Relaxed surfaces of Ti2MnFe (Fm-3m)

Miller indices refer to the conventional cell with roughly a = 5.9 Å. A slab's termination, or an adsorbate's site, needn't be the most stable one. Unless it was free, the lattice is the bulk crystal's, which may come from another functional.

A (110) slab (5 Fe, 5 Mn and 10 Ti atoms, net moment 11.7 μB), relaxed in r2SCAN:
20
Lattice="4.3025 0 0 0 6.0847 0 0 0 23.3051" pbc="T T F"
Ti 2.151 1.543 7.297
Ti 2.151 4.541 7.297
Mn 0 0 7.392
Fe 0 3.042 7.576
Fe 2.151 0 9.455
Ti 0 1.51 9.543
Mn 2.151 3.042 9.456
Ti 0 4.575 9.543
Mn 0 0 11.653
Ti 2.151 1.497 11.653
Fe 0 3.042 11.653
Ti 2.151 4.588 11.653
Ti 0 1.51 13.762
Mn 2.151 3.042 13.849
Ti 0 4.575 13.762
Fe 2.151 0 13.85
Fe 0 3.042 15.729
Mn 0 0 15.913
Ti 2.151 1.543 16.008
Ti 2.151 4.541 16.008

A (100) slab (4 Fe, 4 Mn and 8 Ti atoms, net moment 9.6 μB), relaxed in r2SCAN with the first 8 atoms held:
16
Lattice="4.3025 0 0 0 4.3025 0 0 0 25.3482" pbc="T T F"
Ti 2.151 0 10.392
Ti 0 2.151 10.392
Fe 0 0 11.914
Mn 2.151 2.151 11.914
Ti 2.151 0 13.435
Ti 0 2.151 13.435
Mn 0 0 14.956
Fe 2.151 2.151 14.956
Ti 2.151 0 7.537
Ti 0 2.151 7.537
Mn 0 0 8.831
Fe 2.151 2.151 8.87
Ti 2.151 0 16.505
Ti 0 2.151 16.505
Fe 0 0 17.872
Mn 2.151 2.151 18.226

A (311) slab (12 Fe, 12 Mn and 24 Ti atoms, net moment 27.2 μB), relaxed in r2SCAN:
48
Lattice="4.3025 0 0 0 14.2699 0 0 0 25.7076" pbc="T T F"
Mn 0 1.889 7.14
Ti 2.151 4.448 7.859
Ti 0 12.028 7.932
Fe 2.151 2.148 8.531
Fe 0 9.262 8.485
Ti 2.151 13.859 8.691
Ti 0 6.513 8.762
Mn 0 3.865 9.125
Mn 2.151 11.062 9.103
Ti 2.151 8.392 9.603
Ti 0 1.252 9.701
Fe 2.151 5.775 10.051
Fe 0 12.96 10.126
Ti 2.151 3.247 10.636
Ti 0 10.372 10.562
Mn 2.151 0.614 11.009
Mn 0 7.772 10.961
Ti 0 5.21 11.471
Ti 2.151 12.344 11.474
Fe 0 2.616 11.986
Fe 2.151 9.724 11.951
Ti 0 0.018 12.407
Ti 2.151 7.141 12.398
Mn 0 11.662 12.835
Mn 2.151 4.554 12.873
Ti 2.151 1.928 13.3
Ti 0 9.075 13.309
Fe 2.151 13.599 13.721
Fe 0 6.492 13.757
Ti 0 3.872 14.234
Ti 2.151 11.006 14.237
Mn 0 1.332 14.699
Mn 2.151 8.444 14.746
Ti 2.151 5.844 15.146
Ti 0 12.969 15.071
Fe 2.151 3.256 15.582
Fe 0 10.441 15.657
Ti 2.151 0.694 16.006
Ti 0 7.824 16.104
Mn 0 5.154 16.605
Mn 2.151 12.351 16.582
Ti 2.151 9.703 16.945
Ti 0 2.357 17.017
Fe 2.151 6.954 17.222
Fe 0 14.068 17.176
Ti 2.151 4.188 17.776
Ti 0 11.767 17.849
Mn 2.151 0.057 18.568

A (111) slab (6 Fe, 6 Mn and 12 Ti atoms, net moment 13.3 μB), relaxed in r2SCAN:
24
Lattice="4.3025 0 0 0 7.4522 0 0 0 25.239" pbc="T T F"
Mn 0 0.064 7.488
Ti 0 2.665 8.379
Ti 2.151 6.018 8.378
Fe 2.151 1.156 9.107
Fe 0 5.032 9.34
Ti 0 0.021 10.049
Ti 2.151 3.696 10.038
Mn 0 2.49 10.801
Mn 2.151 6.204 10.864
Ti 2.151 1.25 11.74
Ti 0 4.96 11.811
Fe 0 0 12.62
Fe 2.151 3.726 12.62
Ti 0 2.492 13.428
Ti 2.151 6.203 13.499
Mn 2.151 1.248 14.375
Mn 0 4.962 14.438
Ti 2.151 3.756 15.201
Ti 0 7.431 15.19
Fe 0 2.42 15.899
Fe 2.151 6.297 16.132
Ti 2.151 1.434 16.861
Ti 0 4.788 16.86
Mn 0 7.388 17.751

A (331) slab (16 Fe, 16 Mn and 32 Ti atoms, net moment 36.9 μB), relaxed in r2SCAN:
64
Lattice="8.6051 0 0 2.1513 9.3771 0 0 0 25.8674" pbc="T T F"
Mn 2.155 9.268 7.42
Ti 8.433 7.949 7.915
Ti 4.483 7.955 7.915
Fe 2.159 6.6 8.229
Fe 6.45 6.321 8.319
Ti 4.289 4.995 8.375
Ti 8.622 5.014 8.378
Mn 2.178 3.415 8.749
Mn 6.432 3.438 8.742
Ti 4.307 1.78 9.028
Ti 8.604 1.953 9.169
Fe 2.112 0.503 9.572
Fe 6.497 0.507 9.567
Ti 2.153 8.407 9.885
Ti 6.456 8.39 9.895
Mn 4.3 6.911 10.137
Mn 8.61 6.918 10.132
Ti 6.454 5.429 10.531
Ti 2.154 5.453 10.494
Fe 4.295 3.933 10.78
Fe 8.614 3.946 10.807
Ti 2.165 2.464 11.208
Ti 6.441 2.459 11.211
Mn 4.301 1.019 11.504
Mn 8.608 1.019 11.556
Ti 4.309 8.874 11.935
Ti 8.598 8.881 11.923
Fe 2.151 7.383 12.26
Fe 6.455 7.383 12.265
Ti 4.298 5.908 12.601
Ti 8.61 5.904 12.586
Mn 2.154 4.444 12.923
Mn 6.451 4.439 12.944
Ti 4.307 2.975 13.267
Ti 8.6 2.98 13.282
Fe 2.15 1.501 13.602
Fe 6.454 1.501 13.608
Ti 0.007 0.003 13.944
Ti 4.296 0.01 13.932
Mn 8.602 7.864 14.312
Mn 4.304 7.864 14.364
Ti 2.164 6.425 14.656
Ti 6.44 6.42 14.659
Fe 8.596 4.938 15.06
Fe 4.311 4.951 15.087
Ti 2.151 3.455 15.337
Ti 6.451 3.431 15.374
Mn 4.305 1.973 15.731
Mn 8.601 1.966 15.735
Ti 2.149 0.493 15.972
Ti 6.452 0.476 15.982
Fe 2.108 8.376 16.301
Fe 6.493 8.38 16.295
Ti 8.606 6.931 16.699
Ti 4.298 7.104 16.839
Mn 2.173 5.445 17.125
Mn 6.427 5.468 17.118
Fe 2.155 2.563 17.548
Ti 4.316 3.889 17.492
Ti 8.588 3.87 17.489
Fe 6.447 2.284 17.638
Ti 4.122 0.928 17.952
Ti 8.777 0.935 17.952
Mn 8.601 8.993 18.447

A (210) slab (16 Fe, 16 Mn and 32 Ti atoms, net moment 37.4 μB), relaxed in r2SCAN:
64
Lattice="6.0847 0 0 0 13.6058 0 0 0 25.5846" pbc="T T F"
Ti 1.545 2.163 7.586
Ti 4.54 2.163 7.586
Mn 3.042 7.21 7.901
Mn 0 0.047 8.057
Fe 3.042 0.065 8.262
Fe 0 6.908 8.26
Ti 1.549 11.571 8.644
Ti 4.535 11.571 8.644
Ti 1.55 4.855 8.687
Ti 4.535 4.855 8.687
Mn 0 9.509 9.292
Fe 0 2.753 9.423
Mn 3.042 2.783 9.392
Fe 3.042 9.588 9.501
Ti 1.527 0.712 10.121
Ti 4.558 0.712 10.121
Ti 1.532 7.482 10.112
Ti 4.552 7.482 10.112
Mn 0 5.446 10.729
Fe 0 12.227 10.696
Mn 3.042 12.223 10.692
Fe 3.042 5.443 10.768
Ti 1.53 3.415 11.431
Ti 4.555 3.415 11.431
Ti 1.516 10.205 11.436
Ti 4.569 10.205 11.436
Mn 0 1.387 12.115
Fe 3.042 1.362 12.142
Fe 0 8.152 12.138
Mn 3.042 8.165 12.149
Ti 1.536 6.115 12.806
Ti 4.549 6.115 12.806
Ti 1.507 12.933 12.779
Ti 4.578 12.933 12.779
Fe 0 4.08 13.442
Mn 0 10.883 13.436
Fe 3.042 10.896 13.447
Mn 3.042 4.055 13.47
Ti 1.527 8.843 14.149
Ti 4.558 8.843 14.149
Ti 1.512 2.027 14.153
Ti 4.573 2.027 14.153
Fe 0 0 14.816
Mn 0 6.825 14.892
Fe 3.042 6.821 14.889
Mn 3.042 13.602 14.856
Ti 1.515 4.73 15.464
Ti 4.569 4.73 15.464
Ti 1.51 11.566 15.472
Ti 4.575 11.566 15.472
Fe 0 9.46 16.083
Mn 0 2.66 16.193
Fe 3.042 2.689 16.162
Mn 3.042 9.539 16.292
Ti 1.492 0.587 16.897
Ti 4.592 0.587 16.897
Ti 1.493 7.477 16.941
Ti 4.592 7.477 16.941
Fe 0 5.378 17.323
Fe 3.042 12.14 17.324
Mn 3.042 5.395 17.527
Mn 0 11.839 17.684
Ti 1.497 3.279 17.999
Ti 4.587 3.279 17.999

A (221) slab (11 Fe, 11 Mn and 22 Ti atoms, net moment 25 μB), relaxed in r2SCAN:
44
Lattice="4.3025 0 0 0 12.9076 0 0 0 25.8553" pbc="T T F"
Ti 2.151 4.482 7.643
Mn 2.151 9.319 7.95
Fe 0 2.929 8.111
Ti 2.151 1.591 8.359
Ti 0 7.628 8.473
Mn 0 12.88 8.816
Fe 2.151 6.438 9.14
Ti 0 5.006 9.513
Ti 2.151 11.47 9.513
Fe 0 9.999 9.772
Mn 2.151 3.602 9.919
Ti 0 2.159 10.433
Ti 2.151 8.588 10.447
Fe 2.151 0.736 10.869
Mn 0 7.18 10.931
Ti 0 12.17 11.427
Ti 2.151 5.719 11.526
Mn 2.151 10.765 11.87
Fe 0 4.285 11.964
Ti 0 9.334 12.396
Ti 2.151 2.862 12.463
Mn 0 1.434 12.928
Fe 2.151 7.888 12.928
Ti 2.151 0.006 13.392
Ti 0 6.442 13.459
Fe 0 11.491 13.891
Mn 2.151 5.01 13.985
Ti 2.151 10.057 14.33
Ti 0 3.606 14.428
Mn 0 8.596 14.924
Fe 2.151 2.132 14.987
Ti 0 0.709 15.422
Ti 2.151 7.188 15.408
Mn 2.151 12.174 15.937
Fe 0 5.777 16.084
Ti 2.151 4.306 16.342
Ti 0 10.769 16.342
Fe 2.151 9.338 16.715
Mn 0 2.896 17.04
Ti 0 8.148 17.382
Ti 2.151 1.278 17.496
Fe 0 12.847 17.745
Mn 2.151 6.457 17.905
Ti 2.151 11.294 18.213

A (211) slab (9 Fe, 9 Mn and 18 Ti atoms, net moment 20.9 μB), relaxed in r2SCAN:
36
Lattice="4.3025 0 0 0 10.539 0 0 0 24.6363" pbc="T T F"
Ti 0 4.449 7.388
Mn 0 7.176 7.359
Ti 0 9.828 7.443
Fe 0 1.874 7.683
Ti 2.151 0.895 8.62
Mn 2.151 3.534 8.61
Ti 2.151 6.195 8.595
Fe 2.151 8.806 8.652
Fe 0 5.284 9.76
Mn 0 10.536 9.791
Ti 0 2.645 9.894
Ti 0 7.932 9.863
Fe 2.151 1.755 11.109
Ti 2.151 4.421 11.102
Mn 2.151 7.026 11.064
Ti 2.151 9.666 11.103
Ti 0 0.865 12.327
Mn 0 3.513 12.318
Ti 0 6.161 12.309
Fe 0 8.783 12.318
Ti 2.151 2.605 13.534
Fe 2.151 5.271 13.527
Ti 2.151 7.899 13.533
Mn 2.151 0 13.572
Ti 0 4.381 14.743
Mn 0 7.029 14.845
Ti 0 9.633 14.773
Fe 0 1.742 14.876
Ti 2.151 0.831 16.041
Mn 2.151 3.492 16.026
Ti 2.151 6.131 16.017
Fe 2.151 8.759 15.985
Fe 0 5.152 16.954
Ti 0 2.577 17.248
Ti 0 7.737 17.194
Mn 0 10.389 17.277

A (100) slab (16 Fe, 16 Mn and 32 Ti atoms, net moment 36.6 μB), relaxed in r2SCAN:
64
Lattice="4.3025 0 0 0 17.2101 0 0 0 26.8694" pbc="T T F"
Mn 2.151 14.851 7.149
Mn 2.151 10.783 7.215
Fe 0 8.745 7.525
Fe 0 12.939 7.607
Ti 0 6.396 8.94
Ti 2.151 8.545 8.858
Ti 0 10.729 8.905
Ti 2.151 12.917 8.931
Ti 0 15.199 8.854
Ti 2.151 17.142 8.955
Ti 0 2.117 9.083
Ti 2.151 4.281 9.065
Mn 0 0.077 10.395
Fe 2.151 2.166 10.396
Mn 0 4.261 10.362
Fe 2.151 6.391 10.41
Mn 0 8.54 10.369
Fe 2.151 10.743 10.447
Mn 0 12.962 10.401
Fe 2.151 15.115 10.437
Ti 2.151 0.107 11.917
Ti 2.151 4.241 11.937
Ti 0 6.366 11.902
Ti 2.151 8.56 11.909
Ti 0 10.753 11.918
Ti 2.151 12.939 11.928
Ti 0 15.164 11.891
Ti 0 2.18 11.959
Fe 0 0.03 13.435
Mn 2.151 2.171 13.435
Fe 0 4.311 13.435
Mn 2.151 6.422 13.435
Fe 0 8.557 13.435
Mn 2.151 10.733 13.435
Fe 0 12.958 13.435
Mn 2.151 15.127 13.435
Ti 0 2.18 14.91
Ti 2.151 4.241 14.932
Ti 2.151 12.939 14.941
Ti 2.151 0.107 14.953
Ti 0 6.366 14.967
Ti 2.151 8.56 14.96
Ti 0 10.753 14.952
Ti 0 15.164 14.978
Fe 2.151 10.743 16.423
Fe 2.151 15.115 16.432
Mn 0 0.077 16.474
Fe 2.151 2.166 16.473
Mn 0 4.261 16.507
Fe 2.151 6.391 16.46
Mn 0 8.54 16.5
Mn 0 12.962 16.468
Ti 0 2.117 17.787
Ti 2.151 4.281 17.805
Ti 0 6.396 17.929
Ti 2.151 12.917 17.938
Ti 2.151 17.142 17.915
Ti 2.151 8.545 18.012
Ti 0 10.729 17.964
Ti 0 15.199 18.016
Fe 0 8.745 19.345
Fe 0 12.939 19.263
Mn 2.151 10.783 19.655
Mn 2.151 14.851 19.72
